Relaxed structures from a DFT study of Zr on B's site at the intrinsic stacking fault on (111) in BN (F-43m)

They can include metastable forms and reference structures, such as a clean host or a free molecule. Learned potentials proposed many of the starting structures, and made any amorphous part.

A guest at one site (B131N132Zr, charge +1), relaxed in r2SCAN:
264
Lattice="7.6573 -4.4209 0 0 8.8419 0 0 0 22.9619" pbc="T T T"
N 6.381 -2.21 1.529
N 0.002 0.001 1.525
N 2.553 0 1.529
N 5.103 0.001 1.525
N 1.277 2.21 1.529
N 3.829 2.21 1.529
N 6.382 2.211 1.529
N 0 4.421 1.529
N 2.553 4.418 1.525
N 5.106 4.421 1.529
N 1.277 6.63 1.529
N 3.829 6.63 1.529
B 5.105 -2.948 2.042
B 1.277 -0.737 2.039
B 3.829 -0.737 2.039
B 6.377 -0.734 2.037
B 0.001 1.473 2.039
B 2.553 1.473 2.04
B 5.105 1.473 2.039
B 1.277 3.684 2.039
B 3.829 3.684 2.039
B 6.386 3.687 2.037
B 0 5.894 2.042
B 2.553 5.889 2.037
N 5.105 -2.948 3.612
N 1.278 -0.738 3.607
N 3.827 -0.738 3.607
N 6.371 -0.731 3.6
N 0 1.475 3.607
N 2.553 1.473 3.613
N 5.105 1.475 3.607
N 1.275 3.683 3.607
N 3.831 3.683 3.607
N 6.392 3.69 3.6
N 0 5.894 3.612
N 2.553 5.883 3.6
B 6.385 -3.681 4.12
B 5.1 -1.473 4.12
B 7.64 -1.464 4.102
B 1.276 0.736 4.117
B 3.83 0.736 4.117
B 6.378 0.74 4.12
B 2.553 2.948 4.117
B 5.123 2.957 4.102
B 1.275 5.152 4.12
B 3.83 5.152 4.12
B 2.553 7.348 4.102
B 0.005 7.369 4.12
N 7.621 -1.453 5.65
N 5.142 2.968 5.65
N 2.553 7.325 5.65
N 6.387 -3.675 5.696
N 5.095 -1.473 5.696
N 1.274 0.735 5.702
N 3.832 0.735 5.702
N 6.375 0.745 5.696
N 2.553 2.95 5.702
N 1.272 5.148 5.696
N 3.834 5.148 5.696
N 0.011 7.369 5.696
B 6.361 -2.201 6.206
B 2.553 -0.075 6.157
B 0.001 0 6.215
B 5.105 0 6.215
B 7.639 0.013 6.206
B 1.212 2.248 6.157
B 3.894 2.248 6.157
B 6.402 2.22 6.206
B 2.553 4.42 6.215
B 5.123 4.434 6.206
B 1.274 6.609 6.206
B 3.831 6.609 6.206
N 2.553 -0.321 7.675
N 0.999 2.371 7.675
N 4.107 2.371 7.675
N 6.326 -2.195 7.794
N 0.014 0.007 7.791
N 5.092 0.007 7.791
N 7.616 0.04 7.794
N 6.437 2.226 7.794
N 2.553 4.405 7.791
N 5.147 4.461 7.794
N 1.263 6.575 7.794
N 3.843 6.575 7.794
B 5.105 -2.948 8.321
B 7.569 -2.92 8.305
B 3.849 -0.827 8.305
B 6.362 -0.726 8.325
Zr 2.553 1.473 8.331
B 5.193 1.501 8.305
B 1.209 3.746 8.305
B 3.897 3.746 8.305
B 6.401 3.695 8.325
B 0 5.894 8.321
B 2.553 5.872 8.325
B 1.256 8.015 8.305
N 5.105 -2.948 9.893
N 1.284 -0.739 9.893
N 3.821 -0.739 9.893
N 6.376 -0.734 9.892
N 0.003 1.481 9.893
N 5.103 1.481 9.893
N 1.271 3.678 9.893
N 3.834 3.678 9.893
N 6.387 3.687 9.892
N 0 5.894 9.893
N 2.553 5.888 9.892
N 2.553 1.473 10.237
B 5.107 -1.478 10.43
B 7.651 -1.47 10.433
B 6.386 0.737 10.43
B 7.655 2.943 10.43
B 5.112 2.951 10.433
B 1.274 5.162 10.43
B 3.831 5.162 10.43
B 6.377 5.158 10.43
B 2.553 7.36 10.433
B 1.249 0.721 10.52
B 3.857 0.721 10.52
B 2.553 2.979 10.52
N 2.553 -1.472 12.003
N 5.107 -1.477 11.999
N 6.385 0.736 11.999
N 0.002 2.946 12.003
N 5.104 2.946 12.003
N 7.655 2.944 11.999
N 1.275 5.161 11.999
N 3.83 5.161 11.999
N 6.378 5.157 11.999
N 1.249 0.721 12.056
N 3.856 0.721 12.056
N 2.553 2.979 12.056
B 5.105 -2.948 12.533
B 6.383 -0.738 12.535
B 6.38 3.683 12.535
B 0 5.894 12.533
B 2.553 5.896 12.535
B 7.644 -2.948 12.555
B 3.836 -0.748 12.555
B 2.553 1.473 12.575
B 5.119 1.472 12.555
B 1.27 3.696 12.555
B 3.835 3.696 12.555
B 1.269 8.094 12.555
N 5.105 -2.948 14.1
N 7.652 -2.945 14.112
N 3.829 -0.743 14.112
N 6.38 -0.736 14.101
N 2.553 1.473 14.118
N 5.111 1.476 14.112
N 1.271 3.687 14.112
N 3.834 3.687 14.112
N 6.383 3.685 14.101
N 0 5.894 14.1
N 2.553 5.893 14.101
N 1.276 8.098 14.112
B 5.106 -1.476 14.632
B 7.653 -1.472 14.636
B 1.273 0.735 14.639
B 3.832 0.735 14.639
B 6.384 0.737 14.632
B 5.109 2.949 14.636
B 7.657 2.945 14.632
B 2.553 2.951 14.639
B 1.275 5.159 14.632
B 3.83 5.159 14.632
B 6.379 5.158 14.632
B 2.553 7.363 14.636
N 5.106 -1.475 16.184
N 7.656 -1.473 16.185
N 1.275 0.736 16.186
N 3.83 0.736 16.186
N 6.383 0.736 16.184
N 2.553 2.949 16.186
N 5.106 2.948 16.185
N 7.656 2.946 16.184
N 1.276 5.159 16.184
N 3.829 5.159 16.184
N 6.38 5.157 16.184
N 2.553 7.367 16.185
B 3.829 -2.211 16.706
B 6.381 -2.211 16.706
B 2.553 -0.001 16.706
B 5.107 -0.001 16.706
B 1.276 2.211 16.706
B 3.83 2.211 16.706
B 6.382 2.21 16.706
B 0 4.421 16.706
B 2.553 4.423 16.706
B 5.105 4.421 16.706
B 7.656 4.42 16.706
B 1.276 6.631 16.706
N 3.829 -2.211 18.26
N 6.381 -2.211 18.26
N 0 -0.001 18.26
N 2.553 0 18.26
N 5.106 -0.001 18.26
N 1.276 2.21 18.26
N 3.829 2.21 18.26
N 6.381 2.21 18.26
N 0.001 4.421 18.26
N 2.553 4.421 18.26
N 5.105 4.421 18.26
N 1.276 6.631 18.26
B 5.105 -2.948 18.779
B 1.276 -0.737 18.778
B 3.829 -0.737 18.778
B 6.382 -0.737 18.779
B 0 1.473 18.778
B 2.553 1.473 18.778
B 5.105 1.473 18.778
B 1.276 3.684 18.778
B 3.829 3.684 18.778
B 6.381 3.684 18.779
B 0 5.894 18.779
B 2.553 5.895 18.779
N 5.105 -2.948 20.336
N 1.276 -0.737 20.336
N 3.829 -0.737 20.336
N 6.381 -0.737 20.336
N 0 1.473 20.336
N 2.553 1.473 20.335
N 5.105 1.473 20.336
N 1.277 3.684 20.336
N 3.829 3.684 20.336
N 6.381 3.684 20.336
N 0 5.894 20.336
N 2.553 5.894 20.336
B 6.381 -3.684 20.852
B 2.553 -1.474 20.852
B 5.105 -1.474 20.852
B 1.277 0.737 20.851
B 3.829 0.737 20.851
B 6.381 0.737 20.852
B 0 2.947 20.852
B 2.553 2.947 20.851
B 5.105 2.947 20.852
B 1.276 5.158 20.852
B 3.829 5.158 20.852
B 0 7.368 20.852
N 6.381 -3.684 22.412
N 2.553 -1.474 22.413
N 5.105 -1.474 22.412
N 1.277 0.737 22.412
N 3.829 0.737 22.412
N 6.381 0.737 22.412
N 0 2.947 22.413
N 2.553 2.946 22.412
N 5.105 2.947 22.413
N 1.276 5.157 22.412
N 3.829 5.157 22.412
N 0 7.368 22.412
B 3.829 -2.211 22.927
B 6.381 -2.211 22.927
B 0.001 0 22.925
B 2.553 0 22.926
B 5.104 0 22.925
B 1.277 2.21 22.926
B 3.829 2.21 22.926
B 6.382 2.21 22.927
B 0 4.421 22.927
B 2.553 4.42 22.925
B 5.105 4.421 22.927
B 1.276 6.631 22.927

A guest at one site (B131N132Zr, charge +1), relaxed in r2SCAN:
264
Lattice="7.6573 -4.4209 0 0 8.8419 0 0 0 22.9619" pbc="T T T"
N 2.553 -0.316 1.422
N 1.003 2.368 1.422
N 4.102 2.368 1.422
N 6.327 -2.196 1.541
N 0.013 0.007 1.537
N 5.092 0.007 1.537
N 7.617 0.039 1.541
N 6.436 2.225 1.541
N 2.553 4.406 1.537
N 5.146 4.46 1.541
N 1.263 6.576 1.541
N 3.843 6.576 1.541
B 5.105 -2.948 2.068
B 7.571 -2.921 2.051
B 3.849 -0.826 2.051
B 6.362 -0.726 2.071
Zr 2.553 1.473 2.098
B 5.192 1.5 2.051
B 1.21 3.746 2.051
B 3.895 3.746 2.051
B 6.4 3.695 2.071
B 0 5.894 2.068
B 2.553 5.872 2.071
B 1.256 8.016 2.051
N 5.105 -2.948 3.643
N 1.284 -0.738 3.64
N 3.821 -0.738 3.64
N 6.376 -0.734 3.638
N 0.003 1.48 3.64
N 5.102 1.48 3.64
N 1.272 3.678 3.64
N 3.833 3.678 3.64
N 6.386 3.687 3.638
N 0 5.894 3.643
N 2.553 5.888 3.638
N 2.553 1.473 4.005
B 5.109 -1.477 4.173
B 7.652 -1.471 4.174
B 6.386 0.734 4.173
B 7.654 2.944 4.173
B 5.111 2.95 4.174
B 1.276 5.162 4.173
B 3.83 5.162 4.173
B 6.377 5.155 4.173
B 2.553 7.361 4.174
B 1.247 0.72 4.268
B 3.858 0.72 4.268
B 2.553 2.981 4.268
N 2.553 -1.474 5.731
N 5.108 -1.476 5.732
N 6.384 0.734 5.732
N 0 2.947 5.731
N 5.105 2.947 5.731
N 7.654 2.945 5.732
N 1.277 5.161 5.732
N 3.829 5.161 5.732
N 6.378 5.155 5.732
N 1.245 0.718 5.791
N 3.86 0.718 5.791
N 2.553 2.983 5.791
B 3.832 -2.21 6.259
B 6.381 -2.214 6.259
B 2.553 -0.012 6.287
B 5.122 -0.01 6.286
B 1.267 2.216 6.287
B 3.839 2.216 6.287
B 6.382 2.207 6.259
B 0.002 4.422 6.259
B 2.553 4.44 6.286
B 5.103 4.422 6.259
B 7.641 4.411 6.286
B 1.274 6.632 6.259
N 3.83 -2.209 7.813
N 6.382 -2.213 7.813
N 2.553 -0.004 7.827
N 5.115 -0.006 7.828
N 1.273 2.212 7.827
N 3.832 2.212 7.827
N 6.38 2.208 7.813
N 0.002 4.421 7.813
N 2.553 4.432 7.828
N 5.103 4.421 7.813
N 7.647 4.415 7.828
N 1.275 6.633 7.813
B 5.105 -2.948 8.338
B 7.653 -2.95 8.346
B 3.833 -0.74 8.346
B 6.386 -0.74 8.344
B 2.553 1.473 8.347
B 5.11 1.471 8.346
B 1.276 3.689 8.346
B 3.829 3.689 8.346
B 6.377 3.681 8.344
B 0 5.894 8.338
B 2.553 5.9 8.344
B 1.273 8.102 8.346
N 5.105 -2.948 9.891
N 7.656 -2.948 9.895
N 3.83 -0.738 9.895
N 6.385 -0.739 9.895
N 2.553 1.473 9.895
N 5.107 1.473 9.895
N 1.276 3.685 9.895
N 3.829 3.685 9.895
N 6.378 3.682 9.895
N 0 5.894 9.891
N 2.553 5.898 9.895
N 1.275 8.104 9.895
B 2.553 -1.474 10.422
B 5.107 -1.475 10.42
B 1.275 0.736 10.42
B 3.83 0.736 10.42
B 6.383 0.736 10.42
B 0.001 2.947 10.422
B 2.553 2.948 10.42
B 5.105 2.947 10.422
B 7.656 2.946 10.42
B 1.276 5.159 10.42
B 3.829 5.159 10.42
B 6.38 5.157 10.42
N 2.553 -1.474 11.987
N 5.106 -1.474 11.986
N 1.276 0.736 11.986
N 3.829 0.736 11.986
N 6.382 0.736 11.986
N 0.001 2.947 11.987
N 2.553 2.947 11.986
N 5.105 2.947 11.987
N 1.276 5.158 11.986
N 3.829 5.158 11.986
N 6.381 5.157 11.986
N 0 7.367 11.986
B 5.105 -2.948 12.513
B 1.276 -0.737 12.513
B 3.829 -0.737 12.513
B 6.382 -0.737 12.513
B 0 1.473 12.513
B 2.553 1.473 12.512
B 5.105 1.473 12.513
B 1.277 3.684 12.513
B 3.829 3.684 12.513
B 6.381 3.683 12.513
B 0 5.894 12.513
B 2.553 5.895 12.513
N 5.105 -2.948 14.081
N 1.276 -0.737 14.081
N 3.829 -0.737 14.081
N 6.381 -0.737 14.081
N 0 1.473 14.081
N 2.553 1.473 14.08
N 5.105 1.473 14.081
N 1.276 3.684 14.081
N 3.829 3.684 14.081
N 6.381 3.684 14.081
N 0 5.894 14.081
N 2.553 5.894 14.081
B 6.381 -3.684 14.601
B 2.553 -1.474 14.601
B 5.105 -1.474 14.601
B 1.277 0.736 14.6
B 3.829 0.736 14.6
B 6.381 0.736 14.601
B 0 2.947 14.601
B 2.553 2.947 14.6
B 5.105 2.947 14.601
B 1.276 5.157 14.601
B 3.829 5.157 14.601
B 0 7.368 14.601
N 6.381 -3.684 16.16
N 2.553 -1.474 16.16
N 5.105 -1.474 16.16
N 1.277 0.737 16.159
N 3.828 0.737 16.159
N 6.381 0.737 16.16
N 0 2.947 16.16
N 2.553 2.946 16.159
N 5.105 2.947 16.16
N 1.276 5.157 16.16
N 3.829 5.157 16.16
N 0 7.368 16.16
B 3.829 -2.211 16.674
B 6.381 -2.211 16.674
B 0.001 0 16.673
B 2.553 0 16.674
B 5.104 0 16.673
B 1.277 2.21 16.674
B 3.829 2.21 16.674
B 6.382 2.21 16.674
B 0 4.421 16.674
B 2.553 4.42 16.673
B 5.105 4.421 16.674
B 1.276 6.631 16.674
N 6.381 -2.21 18.238
N 0.002 0.001 18.234
N 2.553 0 18.238
N 5.103 0.001 18.234
N 1.277 2.21 18.238
N 3.829 2.21 18.238
N 6.382 2.21 18.238
N -0.001 4.421 18.238
N 2.553 4.418 18.234
N 5.106 4.421 18.238
N 1.276 6.63 18.238
N 3.829 6.63 18.238
B 1.277 -0.737 18.748
B 3.829 -0.737 18.748
B 6.377 -0.735 18.746
B 0 1.473 18.748
B 2.553 1.473 18.75
B 5.105 1.473 18.748
B 1.276 3.684 18.748
B 3.829 3.684 18.748
B 6.386 3.686 18.746
B 2.553 5.889 18.746
B 5.105 -2.948 18.751
B 0 5.894 18.751
N 5.105 -2.948 20.321
N 1.278 -0.739 20.316
N 3.827 -0.739 20.316
N 6.371 -0.732 20.309
N 0 1.475 20.316
N 2.553 1.473 20.322
N 5.105 1.475 20.316
N 1.275 3.683 20.316
N 3.831 3.683 20.316
N 6.391 3.689 20.309
N 0 5.894 20.321
N 2.553 5.883 20.309
B 6.385 -3.681 20.829
B 5.1 -1.473 20.829
B 7.641 -1.464 20.811
B 1.276 0.736 20.826
B 3.829 0.736 20.826
B 6.378 0.74 20.829
B 2.553 2.948 20.826
B 5.122 2.957 20.811
B 1.275 5.152 20.829
B 3.83 5.152 20.829
B 2.553 7.348 20.811
B 0.005 7.369 20.829
N 6.387 -3.676 22.405
N 5.095 -1.473 22.405
N 7.621 -1.453 22.36
N 1.274 0.735 22.41
N 3.831 0.735 22.41
N 6.375 0.745 22.405
N 2.553 2.95 22.41
N 5.141 2.968 22.36
N 1.272 5.148 22.405
N 3.833 5.148 22.405
N 2.553 7.326 22.36
N 0.011 7.369 22.405
B 6.361 -2.202 22.915
B 2.553 -0.072 22.866
B 0.001 0 22.923
B 5.104 0 22.923
B 7.64 0.012 22.915
B 1.214 2.246 22.866
B 3.891 2.246 22.866
B 6.401 2.219 22.915
B 2.553 4.42 22.923
B 5.123 4.433 22.915
B 1.274 6.609 22.915
B 3.831 6.609 22.915

A guest at one site (B131N132Zr, charge +1), relaxed in r2SCAN:
264
Lattice="7.6573 -4.4209 0 0 8.8419 0 0 0 22.9619" pbc="T T T"
Zr 0.001 0 0.014
N 3.824 -2.208 1.554
N 6.377 -2.217 1.556
N 2.55 0.007 1.556
N 5.105 0 1.559
N 1.281 2.204 1.556
N 3.834 2.213 1.554
N 6.389 2.21 1.556
N 0.001 4.415 1.554
N 2.553 4.421 1.559
N 5.108 4.428 1.556
N 1.269 6.631 1.556
N 0.001 0 1.921
B 5.099 -2.944 2.089
B 3.834 -0.739 2.089
B 6.381 -0.732 2.089
B 2.559 1.477 2.089
B 5.101 1.471 2.089
B 1.277 3.689 2.089
B 3.825 3.682 2.089
B 0.001 5.888 2.089
B 2.557 5.892 2.089
B 1.306 -0.754 2.184
B 0.001 1.507 2.184
B 6.352 3.667 2.184
N 5.105 -2.947 3.647
N 3.832 -0.739 3.647
N 6.382 -0.733 3.647
N 2.553 1.474 3.647
N 5.102 1.472 3.647
N 1.276 3.688 3.647
N 3.826 3.682 3.647
N 0.001 5.894 3.647
N 2.556 5.893 3.648
N 1.308 -0.755 3.706
N 0.001 1.51 3.706
N 6.351 3.666 3.706
B 6.372 -3.678 4.203
B 2.57 -1.483 4.202
B 5.108 -1.472 4.175
B 1.287 0.743 4.203
B 3.83 0.734 4.175
B 6.379 0.738 4.175
B 2.551 2.949 4.175
B 5.088 2.938 4.202
B 0.001 2.967 4.202
B 1.279 5.159 4.175
B 3.829 5.155 4.175
B 0.001 7.357 4.203
N 6.378 -3.682 5.743
N 2.563 -1.479 5.744
N 5.107 -1.473 5.729
N 1.28 0.739 5.743
N 3.828 0.735 5.729
N 6.381 0.738 5.729
N 2.551 2.947 5.729
N 5.095 2.941 5.744
N 0.001 2.959 5.744
N 1.278 5.159 5.729
N 3.83 5.156 5.729
N 0.001 7.364 5.743
B 3.834 -2.213 6.261
B 6.381 -2.206 6.262
B 0.001 0 6.263
B 2.557 -0.002 6.262
B 5.105 0 6.254
B 1.277 2.215 6.262
B 3.824 2.208 6.261
B 6.378 2.208 6.262
B 0.001 4.426 6.261
B 2.553 4.421 6.254
B 5.101 4.419 6.262
B 1.281 6.629 6.262
N 3.832 -2.212 7.812
N 6.381 -2.209 7.812
N 0.001 0 7.812
N 2.554 -0.001 7.812
N 5.105 0 7.808
N 1.277 2.212 7.812
N 3.826 2.209 7.812
N 6.38 2.21 7.812
N 0.001 4.425 7.812
N 2.553 4.421 7.808
N 5.104 4.42 7.812
N 1.278 6.631 7.812
B 5.106 -2.948 8.333
B 1.278 -0.737 8.332
B 3.831 -0.738 8.332
B 6.382 -0.735 8.332
B 0.001 1.475 8.332
B 2.552 1.473 8.333
B 5.104 1.473 8.332
B 1.277 3.686 8.332
B 3.828 3.683 8.332
B 6.381 3.684 8.332
B 0.001 5.895 8.333
B 2.554 5.894 8.332
N 5.106 -2.948 9.886
N 1.277 -0.737 9.885
N 3.83 -0.737 9.885
N 6.382 -0.736 9.885
N 0.001 1.474 9.885
N 2.552 1.473 9.886
N 5.105 1.473 9.885
N 1.277 3.685 9.885
N 3.829 3.684 9.885
N 6.381 3.684 9.885
N 0.001 5.895 9.886
N 2.554 5.894 9.885
B 6.382 -3.684 10.409
B 2.553 -1.474 10.409
B 5.106 -1.474 10.409
B 1.277 0.737 10.409
B 3.829 0.737 10.409
B 6.381 0.737 10.409
B 0.001 2.948 10.409
B 2.553 2.947 10.409
B 5.105 2.947 10.409
B 1.277 5.158 10.409
B 3.829 5.158 10.409
B 0.001 7.368 10.409
N 6.382 -3.684 11.978
N 2.553 -1.474 11.978
N 5.105 -1.474 11.978
N 1.277 0.737 11.978
N 3.829 0.737 11.978
N 6.382 0.737 11.978
N 0.001 2.947 11.978
N 2.553 2.947 11.978
N 5.105 2.947 11.978
N 1.277 5.158 11.978
N 3.829 5.158 11.978
N 0.001 7.368 11.978
B 5.105 -2.947 12.503
B 1.277 -0.737 12.502
B 3.829 -0.737 12.502
B 6.382 -0.737 12.502
B 0.001 1.474 12.502
B 2.553 1.474 12.503
B 5.105 1.474 12.502
B 1.277 3.684 12.502
B 3.829 3.684 12.502
B 6.382 3.684 12.502
B 0.001 5.895 12.503
B 2.553 5.895 12.502
N 5.105 -2.947 14.074
N 1.276 -0.737 14.073
N 3.829 -0.737 14.074
N 6.382 -0.737 14.074
N 0.001 1.473 14.073
N 2.553 1.474 14.074
N 5.106 1.474 14.074
N 1.277 3.684 14.074
N 3.829 3.684 14.074
N 6.382 3.684 14.073
N 0.001 5.895 14.074
N 2.553 5.895 14.074
B 6.382 -3.684 14.591
B 2.552 -1.473 14.589
B 5.105 -1.473 14.591
B 1.277 0.737 14.591
B 3.83 0.737 14.591
B 6.381 0.737 14.591
B 0.001 2.946 14.589
B 2.553 2.948 14.591
B 5.106 2.948 14.589
B 1.277 5.158 14.591
B 3.829 5.158 14.591
B 0.001 7.369 14.591
N 6.382 -3.684 16.154
N 2.551 -1.472 16.15
N 5.105 -1.473 16.154
N 1.276 0.737 16.154
N 3.83 0.737 16.154
N 6.382 0.736 16.154
N 0.001 2.945 16.15
N 2.554 2.948 16.154
N 5.107 2.949 16.15
N 1.277 5.157 16.154
N 3.828 5.158 16.154
N 0.001 7.369 16.154
B 3.825 -2.208 16.662
B 6.382 -2.21 16.664
B 0.001 0 16.666
B 2.553 0 16.664
B 5.105 0 16.667
B 1.277 2.21 16.664
B 3.834 2.213 16.662
B 6.382 2.211 16.664
B 0.001 4.416 16.662
B 2.553 4.421 16.667
B 5.106 4.421 16.664
B 1.277 6.632 16.664
N 3.819 -2.205 18.225
N 6.38 -2.211 18.232
N 0.001 0 18.238
N 2.553 0.002 18.232
N 5.105 0 18.237
N 1.279 2.21 18.232
N 3.839 2.216 18.225
N 6.383 2.209 18.232
N 0.001 4.41 18.225
N 2.553 4.421 18.237
N 5.105 4.423 18.232
N 1.275 6.63 18.232
B 5.088 -2.937 18.727
B 1.277 -0.737 18.742
B 3.826 -0.733 18.745
B 6.38 -0.742 18.745
B 0.001 1.474 18.742
B 2.57 1.484 18.727
B 5.11 1.475 18.745
B 1.278 3.679 18.745
B 3.833 3.688 18.745
B 6.381 3.684 18.742
B 0.001 5.875 18.727
B 2.548 5.896 18.745
N 5.069 -2.926 20.275
N 1.279 -0.738 20.326
N 3.823 -0.728 20.321
N 6.377 -0.746 20.321
N 0.001 1.477 20.326
N 2.589 1.495 20.275
N 5.116 1.474 20.321
N 1.281 3.675 20.321
N 3.835 3.693 20.321
N 6.379 3.683 20.326
N 0.001 5.853 20.275
N 2.543 5.895 20.321
B 6.319 -3.648 20.782
B 2.552 -1.473 20.839
B 5.088 -1.461 20.831
B 3.849 0.746 20.831
B 6.379 0.715 20.831
B 1.339 0.773 20.782
B 0.001 2.947 20.839
B 5.106 2.948 20.839
B 2.571 2.96 20.831
B 1.279 5.136 20.831
B 3.809 5.167 20.831
B 0.001 7.296 20.782
N 6.109 -3.526 22.3
N 1.55 0.895 22.3
N 0.001 7.053 22.3
N 2.54 -1.466 22.415
N 5.065 -1.434 22.419
N 6.368 0.682 22.419
N 3.883 0.752 22.419
N 0.001 2.933 22.415
N 2.593 2.987 22.419
N 5.118 2.955 22.415
N 1.291 5.103 22.419
N 3.775 5.173 22.419
B 3.81 -2.199 22.949
B 6.315 -2.148 22.929
B 2.64 0.026 22.929
B 5.105 0 22.946
B 6.361 2.122 22.929
B 3.848 2.222 22.949
B 1.343 2.272 22.929
B 0.001 4.399 22.949
B 2.553 4.421 22.946
B 5.019 4.447 22.929
B 1.297 6.543 22.929
